Relaxed structures from a DFT study of cyclo[CCHCH(O)CH2CH2CH] adsorbed on Ru(0001)

They can include metastable forms and reference structures, such as a clean host or a free molecule. Learned potentials proposed many of the starting structures, and made any amorphous part.

A slab (C6H7ORu64), relaxed in rev-vdW-DF2 with the first 32 atoms held:
78
Lattice="10.8425 0 0 -5.4212 9.3898 0 0 0 25" pbc="T T F"
Ru 0 1.565 6
Ru 2.711 1.565 6
Ru 5.421 1.565 6
Ru 8.132 1.565 6
Ru -1.355 3.912 6
Ru 1.355 3.912 6
Ru 4.066 3.912 6
Ru 6.777 3.912 6
Ru -2.711 6.26 6
Ru 0 6.26 6
Ru 2.711 6.26 6
Ru 5.421 6.26 6
Ru -4.066 8.607 6
Ru -1.355 8.607 6
Ru 1.355 8.607 6
Ru 4.066 8.607 6
Ru 1.355 0.783 8.138
Ru 4.066 0.783 8.138
Ru 6.777 0.783 8.138
Ru 9.487 0.783 8.138
Ru 0 3.13 8.138
Ru 2.711 3.13 8.138
Ru 5.421 3.13 8.138
Ru 8.132 3.13 8.138
Ru -1.355 5.477 8.138
Ru 1.355 5.477 8.138
Ru 4.066 5.477 8.138
Ru 6.777 5.477 8.138
Ru -2.711 7.825 8.138
Ru 0 7.825 8.138
Ru 2.711 7.825 8.138
Ru 5.421 7.825 8.138
Ru -1.375 3.915 10.239
Ru 1.366 3.908 10.24
Ru 0.009 1.55 10.251
Ru 2.724 1.569 10.278
Ru 5.428 1.568 10.272
Ru 8.134 1.565 10.262
Ru 4.074 3.897 10.284
Ru 6.785 3.897 10.269
Ru -2.692 6.257 10.274
Ru 0.009 6.273 10.263
Ru 2.719 6.264 10.259
Ru 5.426 6.26 10.289
Ru -4.056 8.602 10.275
Ru -1.342 8.608 10.273
Ru 1.363 8.605 10.274
Ru 4.077 8.594 10.272
Ru 9.483 0.74 12.315
Ru 1.361 0.758 12.324
Ru 4.073 0.791 12.336
Ru 6.785 0.792 12.343
Ru -0.006 3.099 12.276
Ru 5.46 3.122 12.342
Ru 1.397 5.46 12.331
Ru 4.093 5.492 12.321
Ru 6.769 5.505 12.326
Ru 0.011 7.847 12.331
Ru 2.717 7.841 12.328
Ru 5.439 7.833 12.332
Ru -2.71 7.85 12.331
Ru 8.118 3.095 12.435
Ru 2.671 3.159 12.399
Ru -1.367 5.516 12.376
C -1.47 3.841 13.956
O 1.999 4.399 14.044
C -0.185 3.247 14.37
C -1.851 5.117 14.503
H -2.933 5.317 14.582
H -0.264 2.247 14.817
H 0.774 6.246 14.801
C 0.92 4.114 14.991
C 0.442 5.483 15.531
C -1.068 5.624 15.697
H 1.4 3.53 15.795
H -1.322 6.677 15.897
H 0.958 5.71 16.476
H -1.412 5.047 16.579

A slab (C6H7ORu64), relaxed in rev-vdW-DF2 with the first 32 atoms held:
78
Lattice="10.8425 0 0 -5.4212 9.3898 0 0 0 25" pbc="T T F"
Ru 0 1.565 6
Ru 2.711 1.565 6
Ru 5.421 1.565 6
Ru 8.132 1.565 6
Ru -1.355 3.912 6
Ru 1.355 3.912 6
Ru 4.066 3.912 6
Ru 6.777 3.912 6
Ru -2.711 6.26 6
Ru 0 6.26 6
Ru 2.711 6.26 6
Ru 5.421 6.26 6
Ru -4.066 8.607 6
Ru -1.355 8.607 6
Ru 1.355 8.607 6
Ru 4.066 8.607 6
Ru 1.355 0.783 8.138
Ru 4.066 0.783 8.138
Ru 6.777 0.783 8.138
Ru 9.487 0.783 8.138
Ru 0 3.13 8.138
Ru 2.711 3.13 8.138
Ru 5.421 3.13 8.138
Ru 8.132 3.13 8.138
Ru -1.355 5.477 8.138
Ru 1.355 5.477 8.138
Ru 4.066 5.477 8.138
Ru 6.777 5.477 8.138
Ru -2.711 7.825 8.138
Ru 0 7.825 8.138
Ru 2.711 7.825 8.138
Ru 5.421 7.825 8.138
Ru 5.414 1.573 10.239
Ru -0.001 6.245 10.24
Ru 1.354 8.576 10.249
Ru 0.007 1.559 10.281
Ru 2.713 1.57 10.265
Ru 8.156 1.574 10.254
Ru -1.351 3.908 10.282
Ru 1.364 3.909 10.285
Ru 4.064 3.908 10.266
Ru 6.784 3.908 10.264
Ru -2.695 6.253 10.287
Ru 2.718 6.254 10.283
Ru 5.427 6.254 10.273
Ru -4.058 8.605 10.268
Ru -1.338 8.599 10.271
Ru 4.072 8.605 10.269
Ru 6.821 0.749 12.252
Ru 1.341 0.786 12.329
Ru 4.045 0.777 12.347
Ru 9.525 0.787 12.326
Ru 0.008 3.122 12.334
Ru 2.692 3.152 12.335
Ru -1.337 5.506 12.339
Ru 1.355 5.497 12.335
Ru 4.063 5.476 12.332
Ru 6.783 5.518 12.328
Ru -2.731 7.8 12.331
Ru 2.738 7.78 12.327
Ru 5.421 7.836 12.334
Ru 5.478 3.134 12.36
Ru 8.081 3.122 12.393
Ru 0.004 7.853 12.446
C 0.019 9.256 14.023
O 6.695 3 14.079
C 6.717 0.517 14.342
C 4.203 0.427 14.504
H -2.015 9.091 14.713
H 2.069 9.223 14.721
H 3.838 2.543 14.819
C 6.722 1.889 15.02
C 4.193 1.667 15.398
H 7.675 2.008 15.565
C 5.56 1.995 16.009
H 3.452 1.529 16.201
H 5.547 3.001 16.457
H 5.778 1.278 16.821

A slab (C6H7ORu64), relaxed in rev-vdW-DF2 with the first 32 atoms held:
78
Lattice="10.8425 0 0 -5.4212 9.3898 0 0 0 25" pbc="T T F"
Ru 0 1.565 6
Ru 2.711 1.565 6
Ru 5.421 1.565 6
Ru 8.132 1.565 6
Ru -1.355 3.912 6
Ru 1.355 3.912 6
Ru 4.066 3.912 6
Ru 6.777 3.912 6
Ru -2.711 6.26 6
Ru 0 6.26 6
Ru 2.711 6.26 6
Ru 5.421 6.26 6
Ru -4.066 8.607 6
Ru -1.355 8.607 6
Ru 1.355 8.607 6
Ru 4.066 8.607 6
Ru 1.355 0.783 8.138
Ru 4.066 0.783 8.138
Ru 6.777 0.783 8.138
Ru 9.487 0.783 8.138
Ru 0 3.13 8.138
Ru 2.711 3.13 8.138
Ru 5.421 3.13 8.138
Ru 8.132 3.13 8.138
Ru -1.355 5.477 8.138
Ru 1.355 5.477 8.138
Ru 4.066 5.477 8.138
Ru 6.777 5.477 8.138
Ru -2.711 7.825 8.138
Ru 0 7.825 8.138
Ru 2.711 7.825 8.138
Ru 5.421 7.825 8.138
Ru 8.129 1.55 10.249
Ru 0.007 1.57 10.267
Ru 2.72 1.562 10.273
Ru 5.427 1.551 10.268
Ru -1.335 3.913 10.258
Ru 1.363 3.909 10.266
Ru 4.063 3.909 10.286
Ru 6.785 3.914 10.264
Ru 2.718 6.247 10.276
Ru -2.699 6.256 10.272
Ru 0.002 6.256 10.273
Ru 5.428 6.257 10.268
Ru -4.062 8.61 10.268
Ru -1.345 8.609 10.27
Ru 1.355 8.599 10.253
Ru 4.066 8.598 10.252
Ru 1.381 0.76 12.327
Ru 4.068 0.772 12.341
Ru 9.504 0.768 12.341
Ru 2.714 3.129 12.328
Ru 5.41 3.165 12.339
Ru 8.084 3.17 12.341
Ru -1.361 5.505 12.329
Ru 1.369 5.498 12.328
Ru 4.067 5.49 12.33
Ru 6.767 5.518 12.321
Ru -2.707 7.837 12.333
Ru 0.007 7.841 12.339
Ru 2.707 7.793 12.32
Ru 5.421 7.82 12.32
Ru 6.757 0.761 12.406
Ru -0.016 3.11 12.396
C 7.77 1.636 13.983
O -0.224 3.1 14.337
C 9.085 1.128 14.4
C 7.308 2.922 14.407
H 6.197 3.065 14.414
H 9.052 0.145 14.894
C -0.866 2.126 15.149
H -2.386 4.624 15.113
C 8.017 3.696 15.519
H -0.067 1.553 15.662
C 9.116 2.864 16.19
H 7.273 4.013 16.269
H -1.086 3.515 16.805
H 8.669 2.107 16.856

A slab (C6H7ORu64), relaxed in rev-vdW-DF2 with the first 32 atoms held:
78
Lattice="10.8425 0 0 -5.4212 9.3898 0 0 0 25" pbc="T T F"
Ru 0 1.565 6
Ru 2.711 1.565 6
Ru 5.421 1.565 6
Ru 8.132 1.565 6
Ru -1.355 3.912 6
Ru 1.355 3.912 6
Ru 4.066 3.912 6
Ru 6.777 3.912 6
Ru -2.711 6.26 6
Ru 0 6.26 6
Ru 2.711 6.26 6
Ru 5.421 6.26 6
Ru -4.066 8.607 6
Ru -1.355 8.607 6
Ru 1.355 8.607 6
Ru 4.066 8.607 6
Ru 1.355 0.783 8.138
Ru 4.066 0.783 8.138
Ru 6.777 0.783 8.138
Ru 9.487 0.783 8.138
Ru 0 3.13 8.138
Ru 2.711 3.13 8.138
Ru 5.421 3.13 8.138
Ru 8.132 3.13 8.138
Ru -1.355 5.477 8.138
Ru 1.355 5.477 8.138
Ru 4.066 5.477 8.138
Ru 6.777 5.477 8.138
Ru -2.711 7.825 8.138
Ru 0 7.825 8.138
Ru 2.711 7.825 8.138
Ru 5.421 7.825 8.138
Ru 4.075 8.579 10.225
Ru 0.002 1.572 10.263
Ru 2.714 1.564 10.276
Ru 5.431 1.567 10.266
Ru 8.149 1.566 10.268
Ru -1.35 3.908 10.256
Ru 1.359 3.907 10.27
Ru 4.078 3.907 10.277
Ru 6.783 3.915 10.254
Ru -2.711 6.265 10.264
Ru 0 6.261 10.261
Ru 2.715 6.256 10.284
Ru 5.432 6.26 10.273
Ru -4.055 8.609 10.286
Ru -1.346 8.604 10.265
Ru 1.37 8.602 10.27
Ru 4.083 0.785 12.33
Ru 6.755 0.768 12.323
Ru 2.779 3.145 12.328
Ru 5.434 3.125 12.326
Ru -1.334 5.489 12.341
Ru 1.387 5.5 12.323
Ru 4.089 5.482 12.329
Ru 6.775 5.497 12.328
Ru -2.681 7.804 12.327
Ru 2.732 7.841 12.324
Ru 5.434 7.807 12.327
Ru 0.011 7.86 12.328
Ru 9.435 0.749 12.356
Ru 1.37 0.799 12.358
Ru 8.127 3.111 12.392
Ru 0.075 3.137 12.506
C -1.021 1.838 14.011
O -0.455 4.661 14.002
H 0.952 0.936 14.267
C 0.374 1.928 14.335
C 8.858 2.853 14.45
H 7.985 2.498 15.016
C -1.254 4.045 15.053
H 1.713 3.362 15.244
H -1.954 4.806 15.435
C 0.861 2.729 15.539
C -0.27 3.588 16.136
H 1.244 2.033 16.304
H 0.154 4.464 16.65
H -0.84 3.01 16.882

A slab (C6H7ORu64), relaxed in rev-vdW-DF2 with the first 32 atoms held:
78
Lattice="10.8425 0 0 -5.4212 9.3898 0 0 0 25" pbc="T T F"
Ru 0 1.565 6
Ru 2.711 1.565 6
Ru 5.421 1.565 6
Ru 8.132 1.565 6
Ru -1.355 3.912 6
Ru 1.355 3.912 6
Ru 4.066 3.912 6
Ru 6.777 3.912 6
Ru -2.711 6.26 6
Ru 0 6.26 6
Ru 2.711 6.26 6
Ru 5.421 6.26 6
Ru -4.066 8.607 6
Ru -1.355 8.607 6
Ru 1.355 8.607 6
Ru 4.066 8.607 6
Ru 1.355 0.783 8.138
Ru 4.066 0.783 8.138
Ru 6.777 0.783 8.138
Ru 9.487 0.783 8.138
Ru 0 3.13 8.138
Ru 2.711 3.13 8.138
Ru 5.421 3.13 8.138
Ru 8.132 3.13 8.138
Ru -1.355 5.477 8.138
Ru 1.355 5.477 8.138
Ru 4.066 5.477 8.138
Ru 6.777 5.477 8.138
Ru -2.711 7.825 8.138
Ru 0 7.825 8.138
Ru 2.711 7.825 8.138
Ru 5.421 7.825 8.138
Ru -4.061 8.606 10.235
Ru 1.378 8.614 10.244
Ru 0.001 1.574 10.261
Ru 2.726 1.56 10.276
Ru 5.435 1.56 10.252
Ru 8.146 1.568 10.272
Ru -1.345 3.904 10.282
Ru 1.362 3.907 10.272
Ru 4.073 3.902 10.266
Ru 6.782 3.91 10.269
Ru -2.707 6.27 10.279
Ru 0.016 6.254 10.264
Ru 2.712 6.254 10.265
Ru 5.436 6.265 10.281
Ru -1.351 8.597 10.276
Ru 4.08 8.597 10.277
Ru 1.367 0.787 12.327
Ru 6.81 0.796 12.318
Ru 9.462 0.785 12.322
Ru 0.019 3.102 12.328
Ru 2.717 3.146 12.335
Ru 5.421 3.122 12.324
Ru 8.131 3.117 12.329
Ru 6.743 5.423 12.331
Ru -1.376 5.464 12.347
Ru 1.383 5.466 12.332
Ru 4.057 5.465 12.326
Ru 2.697 7.815 12.325
Ru 5.409 7.8 12.33
Ru 4.086 0.8 12.391
Ru 0.073 7.802 12.364
Ru -2.731 7.768 12.508
C -1.087 8.082 13.995
O -3.791 9.009 13.992
H -1.307 5.926 14.289
C 3.96 0.045 14.434
C -1.853 6.926 14.36
C 2.562 0.022 15.039
H 4.709 0.59 15.028
H 7.071 6.521 15.269
H 2.253 1.016 15.4
C -2.792 6.935 15.562
C -2.958 8.352 16.141
H -2.392 6.259 16.336
H -3.926 8.438 16.658
H -2.168 8.562 16.881
